Relaxed structures from a DFT study of these cases:
- (cyclopentadienyl)tris(dimethylamido)hafnium adsorbed on a full inhibitor layer of thiophene (bound by thiophene → C4H4S*; 2.5 per nm²) on bare Ru(0001)
- the reaction HfCp(NMe2)3 → C11H22HfN3* + H* (by C-H scission; HfCp(NMe2)3 = (cyclopentadienyl)tris(dimethylamido)hafnium) at a full inhibitor layer of thiophene (bound by thiophene → C4H4S*; 2.5 per nm²) on bare Ru(0001)
- the reaction HfCp(NMe2)3 → Hf(C5H5)(NMe2)2* + NMe2* (HfCp(NMe2)3 = (cyclopentadienyl)tris(dimethylamido)hafnium) at a full inhibitor layer of thiophene (bound by thiophene → C4H4S*; 2.5 per nm²) on bare Ru(0001)
- (cyclopentadienyl)tris(dimethylamido)hafnium adsorbed on a full inhibitor layer of thiophene (bound by thiophene → C4H4S*; 2.5 per nm²), less one molecule per cell, on bare Ru(0001)
- the reaction HfCp(NMe2)3 → C11H22HfN3* + H* (by C-H scission; HfCp(NMe2)3 = (cyclopentadienyl)tris(dimethylamido)hafnium) at a full inhibitor layer of thiophene (bound by thiophene → C4H4S*; 2.5 per nm²), less one molecule per cell, on bare Ru(0001)
- the reaction HfCp(NMe2)3 → Hf(C5H5)(NMe2)2* + NMe2* (HfCp(NMe2)3 = (cyclopentadienyl)tris(dimethylamido)hafnium) at a full inhibitor layer of thiophene (bound by thiophene → C4H4S*; 2.5 per nm²), less one molecule per cell, on bare Ru(0001)

They can include metastable forms and reference structures, such as a clean host or a free molecule. Learned potentials proposed many of the starting structures, and made any amorphous part.

A slab (C27H39HfN3Ru100S4), relaxed in r2SCAN+rVV10 with the first 50 atoms held:
174
Lattice="13.485 0 0 -6.7425 11.6784 0 0 0 30" pbc="T T F"
Ru 0 1.557 6
Ru 2.697 1.557 6
Ru 5.394 1.557 6
Ru 8.091 1.557 6
Ru 10.788 1.557 6
Ru -1.349 3.893 6
Ru 1.348 3.893 6
Ru 4.045 3.893 6
Ru 6.742 3.893 6
Ru 9.439 3.893 6
Ru -2.697 6.229 6
Ru 0 6.229 6
Ru 2.697 6.229 6
Ru 5.394 6.229 6
Ru 8.091 6.229 6
Ru -4.046 8.564 6
Ru -1.349 8.564 6
Ru 1.348 8.564 6
Ru 4.045 8.564 6
Ru 6.742 8.564 6
Ru -5.394 10.9 6
Ru -2.697 10.9 6
Ru 0 10.9 6
Ru 2.697 10.9 6
Ru 5.394 10.9 6
Ru 1.348 0.779 8.126
Ru 4.045 0.779 8.126
Ru 6.742 0.779 8.126
Ru 9.439 0.779 8.126
Ru 12.136 0.779 8.126
Ru 0 3.114 8.126
Ru 2.697 3.114 8.126
Ru 5.394 3.114 8.126
Ru 8.091 3.114 8.126
Ru 10.788 3.114 8.126
Ru -1.349 5.45 8.126
Ru 1.348 5.45 8.126
Ru 4.045 5.45 8.126
Ru 6.742 5.45 8.126
Ru 9.439 5.45 8.126
Ru -2.697 7.786 8.126
Ru 0 7.786 8.126
Ru 2.697 7.786 8.126
Ru 5.394 7.786 8.126
Ru 8.091 7.786 8.126
Ru -4.046 10.121 8.126
Ru -1.349 10.121 8.126
Ru 1.348 10.121 8.126
Ru 4.045 10.121 8.126
Ru 6.742 10.121 8.126
Ru 5.394 1.542 10.241
Ru 2.699 1.569 10.207
Ru 8.101 1.551 10.246
Ru -1.349 3.907 10.218
Ru 4.034 3.879 10.238
Ru 6.742 3.888 10.246
Ru -0.008 6.218 10.248
Ru 2.695 6.217 10.25
Ru 5.397 6.233 10.225
Ru 8.089 6.244 10.212
Ru 1.361 8.57 10.223
Ru 4.048 8.57 10.247
Ru -2.689 10.9 10.231
Ru -0.002 10.9 10.223
Ru 5.376 10.9 10.207
Ru -0.001 1.571 10.269
Ru 10.786 1.555 10.264
Ru 1.355 3.872 10.288
Ru 9.431 3.903 10.259
Ru -2.695 6.225 10.283
Ru -4.059 8.549 10.251
Ru -1.359 8.564 10.25
Ru 6.742 8.559 10.261
Ru -5.398 10.908 10.258
Ru 2.713 10.899 10.257
Ru 4.107 0.711 12.346
Ru 1.359 0.787 12.316
Ru 6.767 0.758 12.276
Ru 12.137 0.798 12.336
Ru 5.48 3.079 12.33
Ru 8.109 3.082 12.273
Ru 10.758 3.136 12.298
Ru 1.386 5.45 12.342
Ru 6.719 5.435 12.284
Ru 4.074 5.477 12.313
Ru 0.014 7.808 12.298
Ru 2.731 7.757 12.266
Ru 5.35 7.761 12.282
Ru -4.048 10.102 12.295
Ru -1.312 10.124 12.271
Ru 1.342 10.101 12.301
Ru 6.73 10.146 12.294
Ru -0.002 3.083 12.392
Ru 9.422 5.436 12.381
Ru -2.69 7.812 12.364
Ru 9.401 0.83 12.477
Ru 2.749 3.149 12.517
Ru -1.321 5.534 12.483
Ru 8.046 7.873 12.468
Ru 3.998 10.046 12.489
C -1.395 3.955 13.74
C 7.967 6.263 13.704
C 2.758 1.537 13.761
C 5.315 10.919 13.762
H 11.068 3.549 14.118
H 6.936 5.806 14.075
H 1.772 1.05 14.16
H 6.258 10.42 14.186
S 3.858 4.291 14.288
S -0.325 6.735 14.294
S -4.598 9.086 14.302
S 2.501 10.024 14.298
C 9.182 0.11 14.521
C 11.719 0.434 14.462
C 3.91 1.083 14.481
C 5.125 1.845 14.533
C 5.28 3.258 14.456
C 1.077 5.676 14.497
C -3.156 8.05 14.517
C 10.352 0.901 14.597
C -0.308 3.53 14.558
C 9.03 5.859 14.562
C 0.864 4.297 14.744
C -3.322 6.667 14.785
H 5.991 1.304 14.915
H 8.294 0.456 15.042
H 6.132 3.7 14.964
H 1.928 6.125 15.004
H -2.334 8.539 15.036
H 3.859 0.178 15.081
H 12.45 0.864 15.141
H 10.234 1.861 15.09
H 6.122 8.485 15.133
H -0.4 2.641 15.173
H 8.936 4.95 15.152
H 3.607 7.623 15.249
H 1.666 3.784 15.26
H -2.507 6.189 15.312
C 4.397 7.321 15.92
C 5.73 7.779 15.85
H -6.407 11.385 16.353
H 1.899 7.951 16.585
C 6.458 7.164 16.895
H 7.534 9.779 16.926
C 4.298 6.411 17.002
H 7.505 7.321 17.117
H 1.004 9.377 17.093
C 7.041 10.705 17.222
H 11.813 0.778 17.287
H 3.403 5.895 17.319
C 1.602 8.528 17.458
C 5.573 6.314 17.606
N 5.689 10.466 17.67
Hf 4.769 8.671 18.028
H -5.834 11.174 18.012
C 11.804 0.025 18.091
H 0.932 7.905 18.072
N 2.748 8.972 18.222
H 4.019 11.542 18.371
H 5.824 5.719 18.472
H 12.325 0.471 18.954
H 1.74 10.626 19.087
C 2.289 9.719 19.384
N 5.287 8.452 19.992
H 1.605 9.114 19.999
H 3.128 10.02 20.015
H 6.783 9.91 20.114
H 3.86 6.928 20.238
C 6.358 9.103 20.712
C 4.684 7.4 20.782
H 5.406 6.612 21.05
H 7.17 8.404 20.968
H 4.271 7.792 21.724
H 5.999 9.533 21.66

A slab (C27H39HfN3Ru100S4), relaxed in r2SCAN+rVV10 with the first 50 atoms held:
174
Lattice="13.485 0 0 -6.7425 11.6784 0 0 0 30" pbc="T T F"
Ru 0 1.557 6
Ru 2.697 1.557 6
Ru 5.394 1.557 6
Ru 8.091 1.557 6
Ru 10.788 1.557 6
Ru -1.349 3.893 6
Ru 1.348 3.893 6
Ru 4.045 3.893 6
Ru 6.742 3.893 6
Ru 9.439 3.893 6
Ru -2.697 6.229 6
Ru 0 6.229 6
Ru 2.697 6.229 6
Ru 5.394 6.229 6
Ru 8.091 6.229 6
Ru -4.046 8.564 6
Ru -1.349 8.564 6
Ru 1.348 8.564 6
Ru 4.045 8.564 6
Ru 6.742 8.564 6
Ru -5.394 10.9 6
Ru -2.697 10.9 6
Ru 0 10.9 6
Ru 2.697 10.9 6
Ru 5.394 10.9 6
Ru 1.348 0.779 8.126
Ru 4.045 0.779 8.126
Ru 6.742 0.779 8.126
Ru 9.439 0.779 8.126
Ru 12.136 0.779 8.126
Ru 0 3.114 8.126
Ru 2.697 3.114 8.126
Ru 5.394 3.114 8.126
Ru 8.091 3.114 8.126
Ru 10.788 3.114 8.126
Ru -1.349 5.45 8.126
Ru 1.348 5.45 8.126
Ru 4.045 5.45 8.126
Ru 6.742 5.45 8.126
Ru 9.439 5.45 8.126
Ru -2.697 7.786 8.126
Ru 0 7.786 8.126
Ru 2.697 7.786 8.126
Ru 5.394 7.786 8.126
Ru 8.091 7.786 8.126
Ru -4.046 10.121 8.126
Ru -1.349 10.121 8.126
Ru 1.348 10.121 8.126
Ru 4.045 10.121 8.126
Ru 6.742 10.121 8.126
Ru 5.394 1.542 10.24
Ru 2.698 1.57 10.206
Ru 8.101 1.551 10.247
Ru -1.349 3.906 10.217
Ru 4.034 3.878 10.238
Ru 6.742 3.888 10.247
Ru -0.008 6.218 10.248
Ru 5.396 6.233 10.224
Ru 8.089 6.244 10.212
Ru 1.361 8.57 10.223
Ru 4.048 8.569 10.248
Ru -2.689 10.9 10.229
Ru -0.002 10.9 10.222
Ru 5.376 10.902 10.207
Ru -0.002 1.571 10.272
Ru 10.786 1.555 10.265
Ru 1.355 3.872 10.288
Ru 9.431 3.904 10.259
Ru -2.695 6.225 10.283
Ru 2.695 6.218 10.251
Ru -4.06 8.549 10.251
Ru -1.359 8.564 10.251
Ru 6.743 8.56 10.26
Ru -5.398 10.908 10.257
Ru 2.713 10.899 10.256
Ru 4.106 0.71 12.341
Ru 1.36 0.787 12.316
Ru 6.766 0.759 12.276
Ru 12.137 0.8 12.342
Ru 5.481 3.077 12.333
Ru 8.109 3.082 12.274
Ru 10.757 3.136 12.298
Ru 6.718 5.436 12.284
Ru 1.385 5.451 12.344
Ru 4.073 5.476 12.312
Ru 0.012 7.807 12.297
Ru 2.731 7.758 12.268
Ru 5.35 7.761 12.283
Ru -4.047 10.102 12.293
Ru -1.312 10.125 12.27
Ru 1.344 10.098 12.299
Ru 6.73 10.148 12.292
Ru -0.002 3.084 12.392
Ru 9.42 5.437 12.382
Ru -2.691 7.813 12.365
Ru 9.401 0.827 12.473
Ru 2.749 3.149 12.516
Ru -1.323 5.532 12.481
Ru 8.045 7.873 12.467
Ru 4.002 10.046 12.489
C -1.397 3.954 13.739
C 7.964 6.266 13.705
C 2.765 1.538 13.76
C 5.314 10.926 13.763
H 11.067 3.543 14.117
H 6.932 5.815 14.077
H 1.782 1.049 14.162
H 6.27 10.441 14.176
S 3.847 4.297 14.287
S -0.336 6.737 14.291
S -4.6 9.09 14.297
S 2.502 10.003 14.297
C 9.173 0.094 14.507
C 11.709 0.428 14.479
C 3.921 1.089 14.477
C 5.13 1.86 14.54
C 5.275 3.272 14.461
C 1.068 5.681 14.5
C -3.16 8.054 14.52
C 10.339 0.89 14.599
C -0.309 3.531 14.557
C 9.027 5.861 14.562
C 0.859 4.301 14.746
C -3.327 6.671 14.787
H 5.998 1.326 14.927
H 8.278 0.437 15.018
H 6.125 3.724 14.963
H 1.911 6.136 15.012
H -2.34 8.543 15.041
H 3.876 0.181 15.074
H 10.211 1.849 15.093
H 5.976 8.602 15.086
H 12.43 0.852 15.172
H -0.399 2.639 15.169
H 8.931 4.955 15.155
H 1.661 3.791 15.264
H -2.512 6.194 15.318
H 3.67 7.322 15.364
C 5.766 7.852 15.834
C 4.544 7.162 15.977
H 7.157 10.116 16.382
H 1.232 8.53 16.515
C 6.659 7.383 16.83
H 0.098 0.096 16.919
H 7.671 7.728 16.983
C 4.67 6.271 17.068
H 1.812 10.815 17.085
C 7.012 10.74 17.262
H 3.907 5.603 17.442
H 2.025 7.194 17.373
C 1.704 8.233 17.466
C 5.982 6.406 17.594
N 2.813 9.099 17.805
H -5.523 10.755 17.822
C 2.349 10.461 17.979
Hf 4.767 8.568 18.065
N 5.92 10.267 18.081
H 0.922 8.266 18.24
H 3.184 11.143 18.152
H 6.379 5.872 18.444
H 1.654 10.546 18.829
H 12.185 0.499 18.867
C 5.73 11.17 19.206
H 6.654 11.278 19.794
H 4.951 10.805 19.879
N 4.729 8.112 20.058
H 6.831 8.093 20.119
H 2.661 8.056 20.365
C 5.971 7.861 20.756
C 3.587 7.84 20.9
H 6.066 6.81 21.077
H 3.556 6.788 21.228
H 6.058 8.483 21.66
H 3.606 8.456 21.812

A slab (C27H39HfN3Ru100S4), relaxed in r2SCAN+rVV10 with the first 50 atoms held:
174
Lattice="13.485 0 0 -6.7425 11.6784 0 0 0 30" pbc="T T F"
Ru 0 1.557 6
Ru 2.697 1.557 6
Ru 5.394 1.557 6
Ru 8.091 1.557 6
Ru 10.788 1.557 6
Ru -1.349 3.893 6
Ru 1.348 3.893 6
Ru 4.045 3.893 6
Ru 6.742 3.893 6
Ru 9.439 3.893 6
Ru -2.697 6.229 6
Ru 0 6.229 6
Ru 2.697 6.229 6
Ru 5.394 6.229 6
Ru 8.091 6.229 6
Ru -4.046 8.564 6
Ru -1.349 8.564 6
Ru 1.348 8.564 6
Ru 4.045 8.564 6
Ru 6.742 8.564 6
Ru -5.394 10.9 6
Ru -2.697 10.9 6
Ru 0 10.9 6
Ru 2.697 10.9 6
Ru 5.394 10.9 6
Ru 1.348 0.779 8.126
Ru 4.045 0.779 8.126
Ru 6.742 0.779 8.126
Ru 9.439 0.779 8.126
Ru 12.136 0.779 8.126
Ru 0 3.114 8.126
Ru 2.697 3.114 8.126
Ru 5.394 3.114 8.126
Ru 8.091 3.114 8.126
Ru 10.788 3.114 8.126
Ru -1.349 5.45 8.126
Ru 1.348 5.45 8.126
Ru 4.045 5.45 8.126
Ru 6.742 5.45 8.126
Ru 9.439 5.45 8.126
Ru -2.697 7.786 8.126
Ru 0 7.786 8.126
Ru 2.697 7.786 8.126
Ru 5.394 7.786 8.126
Ru 8.091 7.786 8.126
Ru -4.046 10.121 8.126
Ru -1.349 10.121 8.126
Ru 1.348 10.121 8.126
Ru 4.045 10.121 8.126
Ru 6.742 10.121 8.126
Ru 5.392 1.542 10.239
Ru 2.697 1.568 10.208
Ru 8.098 1.551 10.242
Ru -1.347 3.907 10.216
Ru 4.034 3.874 10.241
Ru 6.742 3.884 10.235
Ru 9.433 3.9 10.246
Ru -0.006 6.219 10.241
Ru 2.7 6.22 10.241
Ru 5.401 6.245 10.236
Ru 8.091 6.242 10.2
Ru 1.357 8.572 10.219
Ru -2.689 10.9 10.227
Ru -0.007 10.901 10.216
Ru 5.372 10.892 10.213
Ru -0.001 1.57 10.272
Ru 10.794 1.556 10.254
Ru 1.353 3.867 10.285
Ru -2.687 6.229 10.278
Ru -4.056 8.548 10.252
Ru -1.357 8.561 10.253
Ru 4.051 8.569 10.271
Ru 6.733 8.555 10.273
Ru -5.402 10.91 10.255
Ru 2.712 10.899 10.255
Ru 4.104 0.711 12.344
Ru 1.351 0.78 12.317
Ru 6.764 0.765 12.271
Ru 12.143 0.79 12.345
Ru 5.482 3.08 12.321
Ru 8.103 3.089 12.262
Ru 10.756 3.133 12.284
Ru 1.388 5.445 12.324
Ru 4.068 5.441 12.297
Ru 6.738 5.434 12.266
Ru 2.683 7.738 12.284
Ru 0.029 7.805 12.299
Ru -4.053 10.106 12.279
Ru -1.318 10.123 12.268
Ru 1.315 10.122 12.299
Ru 6.723 10.142 12.293
Ru 9.409 0.85 12.436
Ru -0.008 3.083 12.398
Ru 9.449 5.426 12.355
Ru 5.402 7.737 12.427
Ru -2.681 7.816 12.375
Ru 8.074 7.859 12.444
Ru 2.75 3.151 12.523
Ru -1.318 5.537 12.472
Ru 3.955 10.102 12.534
H 4.079 8.44 13.315
C -1.422 3.967 13.731
C 8.052 6.235 13.673
C 2.748 1.531 13.756
C 5.291 10.938 13.797
H 7.066 5.685 14.041
H 11.024 3.607 14.094
H 1.758 1.044 14.155
H 6.179 10.38 14.239
S 3.861 4.288 14.315
S -0.302 6.704 14.29
S -4.626 9.108 14.271
S 2.389 10.224 14.324
C 5.281 3.24 14.444
C 9.158 0.297 14.518
C 11.723 0.472 14.478
C 3.897 1.072 14.477
C 5.117 1.825 14.518
C 1.077 5.605 14.468
C 9.118 5.879 14.549
C -3.162 8.122 14.542
C 10.379 1.009 14.579
C -0.36 3.509 14.564
C 0.833 4.232 14.735
H 5.467 6.523 14.791
C -3.279 6.742 14.809
C 5.612 7.606 14.831
H 5.982 1.277 14.894
H 6.147 3.664 14.944
H 2.976 7.702 14.859
H 6.651 7.914 14.914
H 8.293 0.724 15.018
H 10.309 1.992 15.035
H 1.926 6.029 14.985
H -2.352 8.646 15.046
H 3.845 0.164 15.072
H 9.053 4.965 15.137
H 12.462 0.885 15.157
H -0.483 2.622 15.174
H 1.623 3.706 15.256
H -2.452 6.295 15.347
N 4.793 8.243 15.75
C 3.483 7.652 15.845
H 3.538 6.583 16.104
H 0.736 0.43 16.585
H 2.856 8.172 16.571
H 4.167 10.76 16.607
H -4.317 10.48 16.661
H 5.381 5.699 17.152
H 7.892 6.627 17.254
H -4.617 8.857 17.269
H 2.57 10.597 17.315
H 12.68 0.178 17.424
C -4.854 9.909 17.431
N 7.205 10.162 17.358
C -6.49 11.596 17.435
Hf 5.674 8.8 17.597
C 3.626 10.777 17.562
C 5.791 6.326 17.931
H 10.454 0.114 17.977
C 7.12 6.816 17.988
H 0.692 0.34 18.352
H -4.444 10.215 18.407
N 4.134 9.766 18.478
C 5.093 6.828 19.051
C 7.245 7.606 19.156
H 4.05 6.659 19.274
H 8.132 8.127 19.48
H 2.283 9.516 19.451
C 3.339 9.719 19.681
C 5.993 7.623 19.806
H 3.371 10.677 20.219
H 3.693 8.942 20.355
H 5.766 8.155 20.717

A slab (C27H39HfN3Ru100S4), relaxed in r2SCAN+rVV10 with the first 50 atoms held:
174
Lattice="13.485 0 0 -6.7425 11.6784 0 0 0 30" pbc="T T F"
Ru 0 1.557 6
Ru 2.697 1.557 6
Ru 5.394 1.557 6
Ru 8.091 1.557 6
Ru 10.788 1.557 6
Ru -1.349 3.893 6
Ru 1.348 3.893 6
Ru 4.045 3.893 6
Ru 6.742 3.893 6
Ru 9.439 3.893 6
Ru -2.697 6.229 6
Ru 0 6.229 6
Ru 2.697 6.229 6
Ru 5.394 6.229 6
Ru 8.091 6.229 6
Ru -4.046 8.564 6
Ru -1.349 8.564 6
Ru 1.348 8.564 6
Ru 4.045 8.564 6
Ru 6.742 8.564 6
Ru -5.394 10.9 6
Ru -2.697 10.9 6
Ru 0 10.9 6
Ru 2.697 10.9 6
Ru 5.394 10.9 6
Ru 1.348 0.779 8.126
Ru 4.045 0.779 8.126
Ru 6.742 0.779 8.126
Ru 9.439 0.779 8.126
Ru 12.136 0.779 8.126
Ru 0 3.114 8.126
Ru 2.697 3.114 8.126
Ru 5.394 3.114 8.126
Ru 8.091 3.114 8.126
Ru 10.788 3.114 8.126
Ru -1.349 5.45 8.126
Ru 1.348 5.45 8.126
Ru 4.045 5.45 8.126
Ru 6.742 5.45 8.126
Ru 9.439 5.45 8.126
Ru -2.697 7.786 8.126
Ru 0 7.786 8.126
Ru 2.697 7.786 8.126
Ru 5.394 7.786 8.126
Ru 8.091 7.786 8.126
Ru -4.046 10.121 8.126
Ru -1.349 10.121 8.126
Ru 1.348 10.121 8.126
Ru 4.045 10.121 8.126
Ru 6.742 10.121 8.126
Ru 5.391 1.538 10.241
Ru 8.101 1.55 10.245
Ru 2.698 1.565 10.211
Ru -1.348 3.906 10.217
Ru 4.029 3.878 10.232
Ru 6.748 3.892 10.231
Ru -0.006 6.216 10.245
Ru 5.395 6.235 10.233
Ru 8.089 6.247 10.208
Ru 1.356 8.57 10.214
Ru -2.688 10.902 10.239
Ru -0.004 10.898 10.222
Ru 5.374 10.902 10.204
Ru -0.001 1.57 10.265
Ru 10.784 1.556 10.263
Ru 1.359 3.865 10.289
Ru 9.434 3.901 10.256
Ru -2.691 6.225 10.279
Ru 2.703 6.216 10.257
Ru -4.059 8.549 10.256
Ru -1.359 8.562 10.25
Ru 4.048 8.57 10.256
Ru 6.742 8.558 10.256
Ru -5.395 10.905 10.252
Ru 2.712 10.902 10.253
Ru 1.342 0.771 12.311
Ru 6.768 0.753 12.274
Ru 12.138 0.804 12.337
Ru 5.472 3.077 12.275
Ru 8.104 3.085 12.267
Ru 10.756 3.136 12.297
Ru 1.383 5.442 12.336
Ru 6.731 5.424 12.285
Ru 0.02 7.802 12.294
Ru 2.716 7.765 12.278
Ru 5.37 7.767 12.314
Ru -4.048 10.098 12.293
Ru -1.307 10.114 12.27
Ru 1.343 10.099 12.294
Ru 6.723 10.14 12.284
Ru 4.114 0.703 12.393
Ru -0.003 3.084 12.387
Ru 4.077 5.432 12.354
Ru 9.43 5.436 12.367
Ru -2.686 7.807 12.37
Ru 9.397 0.836 12.491
Ru 2.744 3.132 12.53
Ru -1.315 5.532 12.485
Ru 8.044 7.866 12.482
Ru 3.986 10.075 12.475
H 4.033 7.007 13.377
C -1.392 3.954 13.742
C 7.984 6.25 13.704
C 5.306 10.937 13.749
C 2.684 1.507 13.757
H 1.657 1.043 14.128
H 11.076 3.544 14.122
H 6.965 5.736 14.065
H 6.26 10.437 14.156
S 3.941 4.167 14.328
S -0.301 6.731 14.298
S -4.588 9.092 14.312
S 2.48 10.032 14.301
C 5.314 3.039 14.39
C 9.167 0.121 14.525
C 11.712 0.437 14.477
C 3.778 0.987 14.524
C 5.045 1.631 14.528
C -0.297 3.522 14.548
C 1.096 5.661 14.483
C 9.069 5.848 14.537
C -3.144 8.062 14.526
C 10.343 0.908 14.601
C 0.884 4.281 14.719
C -3.293 6.673 14.765
H 4.81 8.672 14.765
H 5.872 1.04 14.921
H 6.202 3.4 14.899
H 8.28 0.474 15.043
H 1.961 6.107 14.959
H -2.312 8.55 15.029
H 3.66 0.061 15.081
H 10.226 1.872 15.09
H 9.015 4.911 15.089
H 12.442 0.854 15.168
H -0.386 2.628 15.156
H 1.692 3.759 15.215
H -2.461 6.193 15.266
H 6.588 8.524 15.348
C 5.536 8.281 15.473
H 3.158 7.802 15.891
H 6.856 4.96 16.157
H 3.64 6.161 16.397
N 5.164 7.589 16.509
C 3.751 7.229 16.608
H -5.88 10.296 16.779
H -3.737 9.106 17.11
C 7.052 5.084 17.211
H 9.125 5.875 17.24
H 3.381 7.433 17.615
C 8.246 5.567 17.785
H 6.208 9.853 17.77
C 7.306 9.929 17.77
H 5.123 4.46 18.131
N 7.932 8.642 18.064
C -4.112 8.753 18.078
Hf 6.464 7.294 18.234
C 6.128 4.837 18.258
H -3.652 7.79 18.293
H -5.912 10.684 18.522
H -3.784 9.469 18.844
C 8.06 5.637 19.188
C 6.753 5.174 19.482
H 3.999 6.253 19.643
N 5.254 7.949 19.738
H 8.785 5.985 19.909
C 4.149 7.156 20.24
H 3.209 7.725 20.214
H 6.301 9.708 20.227
H 6.31 5.107 20.464
H 4.554 9.785 20.515
C 5.437 9.132 20.556
H 4.314 6.845 21.283
H 5.595 8.864 21.611

A slab (C27H39HfN3Ru100S4), relaxed in r2SCAN+rVV10 with the first 50 atoms held:
174
Lattice="13.485 0 0 -6.7425 11.6784 0 0 0 30" pbc="T T F"
Ru 0 1.557 6
Ru 2.697 1.557 6
Ru 5.394 1.557 6
Ru 8.091 1.557 6
Ru 10.788 1.557 6
Ru -1.349 3.893 6
Ru 1.348 3.893 6
Ru 4.045 3.893 6
Ru 6.742 3.893 6
Ru 9.439 3.893 6
Ru -2.697 6.229 6
Ru 0 6.229 6
Ru 2.697 6.229 6
Ru 5.394 6.229 6
Ru 8.091 6.229 6
Ru -4.046 8.564 6
Ru -1.349 8.564 6
Ru 1.348 8.564 6
Ru 4.045 8.564 6
Ru 6.742 8.564 6
Ru -5.394 10.9 6
Ru -2.697 10.9 6
Ru 0 10.9 6
Ru 2.697 10.9 6
Ru 5.394 10.9 6
Ru 1.348 0.779 8.126
Ru 4.045 0.779 8.126
Ru 6.742 0.779 8.126
Ru 9.439 0.779 8.126
Ru 12.136 0.779 8.126
Ru 0 3.114 8.126
Ru 2.697 3.114 8.126
Ru 5.394 3.114 8.126
Ru 8.091 3.114 8.126
Ru 10.788 3.114 8.126
Ru -1.349 5.45 8.126
Ru 1.348 5.45 8.126
Ru 4.045 5.45 8.126
Ru 6.742 5.45 8.126
Ru 9.439 5.45 8.126
Ru -2.697 7.786 8.126
Ru 0 7.786 8.126
Ru 2.697 7.786 8.126
Ru 5.394 7.786 8.126
Ru 8.091 7.786 8.126
Ru -4.046 10.121 8.126
Ru -1.349 10.121 8.126
Ru 1.348 10.121 8.126
Ru 4.045 10.121 8.126
Ru 6.742 10.121 8.126
Ru 5.396 1.541 10.236
Ru 2.696 1.567 10.202
Ru 8.101 1.552 10.244
Ru -1.348 3.905 10.217
Ru 4.033 3.878 10.24
Ru 6.743 3.887 10.241
Ru 9.428 3.905 10.249
Ru -0.007 6.219 10.245
Ru 2.699 6.215 10.244
Ru 5.4 6.24 10.24
Ru 8.088 6.246 10.213
Ru 1.359 8.564 10.229
Ru -2.688 10.898 10.223
Ru -0.006 10.901 10.215
Ru 5.375 10.896 10.21
Ru -0.002 1.571 10.275
Ru 10.791 1.554 10.259
Ru 1.351 3.869 10.287
Ru -2.692 6.225 10.279
Ru -4.059 8.548 10.25
Ru -1.353 8.559 10.251
Ru 4.059 8.575 10.267
Ru 6.735 8.554 10.283
Ru -5.403 10.906 10.254
Ru 2.715 10.901 10.259
Ru 4.112 0.707 12.331
Ru 1.356 0.775 12.31
Ru 6.767 0.762 12.269
Ru 12.138 0.801 12.347
Ru 5.481 3.075 12.323
Ru 8.103 3.089 12.267
Ru 10.746 3.13 12.284
Ru 1.383 5.441 12.334
Ru 4.071 5.421 12.288
Ru 6.725 5.428 12.276
Ru 0.017 7.8 12.309
Ru 2.704 7.758 12.262
Ru -4.038 10.108 12.28
Ru -1.315 10.121 12.266
Ru 1.318 10.114 12.289
Ru 6.731 10.147 12.299
Ru -0.006 3.08 12.406
Ru 9.431 5.433 12.376
Ru -2.681 7.81 12.355
Ru 5.34 7.754 12.402
Ru 9.404 0.843 12.461
Ru 2.749 3.144 12.514
Ru -1.327 5.527 12.473
Ru 8.074 7.873 12.466
Ru 3.955 10.072 12.49
C 2.766 1.52 13.735
C -1.447 3.952 13.726
C 7.999 6.253 13.692
C 5.289 10.916 13.748
H 1.775 1.02 14.116
H 10.99 3.586 14.085
H 6.975 5.77 14.056
H 6.23 10.378 14.152
S 3.837 4.267 14.307
S -0.312 6.68 14.295
S -4.517 9.105 14.29
S 2.411 10.142 14.309
C 5.269 3.241 14.45
H 3.044 7.295 14.358
C 9.165 0.22 14.519
C 11.725 0.421 14.481
C 3.912 1.062 14.464
C 5.127 1.827 14.519
C 1.056 5.568 14.485
N 5.115 7.675 14.503
C -3.102 8.039 14.521
C 10.377 0.948 14.594
C -0.399 3.486 14.571
C 9.054 5.86 14.572
C 0.798 4.194 14.751
C -3.302 6.665 14.814
H 5.997 1.286 14.891
H 6.129 3.683 14.943
H 3.869 0.143 15.044
H 8.292 0.621 15.026
H 1.886 5.977 15.047
H -2.264 8.516 15.026
H 10.302 1.924 15.064
H 8.963 4.94 15.145
C 3.829 7.468 15.111
H 12.46 0.812 15.18
H -0.537 2.587 15.161
H 7.059 7.989 15.167
H 1.586 3.662 15.272
H -2.494 6.18 15.348
C 6.02 7.974 15.468
H 3.521 8.343 15.694
H 3.836 6.584 15.766
H 0.944 0.921 15.902
H 5.854 9.183 15.855
H -5.425 10.892 16.121
H 5.87 7.419 16.409
C 1.215 0.174 16.659
H 2.21 0.434 17.046
H 3.119 9.956 17.053
H -3.652 8.618 17.391
H 8.216 6.713 17.519
H -0.317 2.145 17.624
N 0.213 0.108 17.711
Hf 6.262 9.913 17.705
C 3.745 9.892 17.932
N 7.846 8.709 18.098
H -4.132 10.183 18.068
H 4.08 7.699 18.158
C -4.243 9.106 18.179
C 0.03 1.391 18.345
C 7.729 7.28 18.327
H 6.685 6.963 18.371
H 10.743 0.343 18.494
C 4.254 8.702 18.52
C 4.197 10.982 18.705
H 0.975 1.758 18.766
H -3.81 8.82 19.147
H -0.698 1.326 19.152
H 8.207 6.989 19.273
C 5.028 9.061 19.646
C 5.008 10.477 19.75
H 5.556 8.386 20.301
H 5.518 11.059 20.504
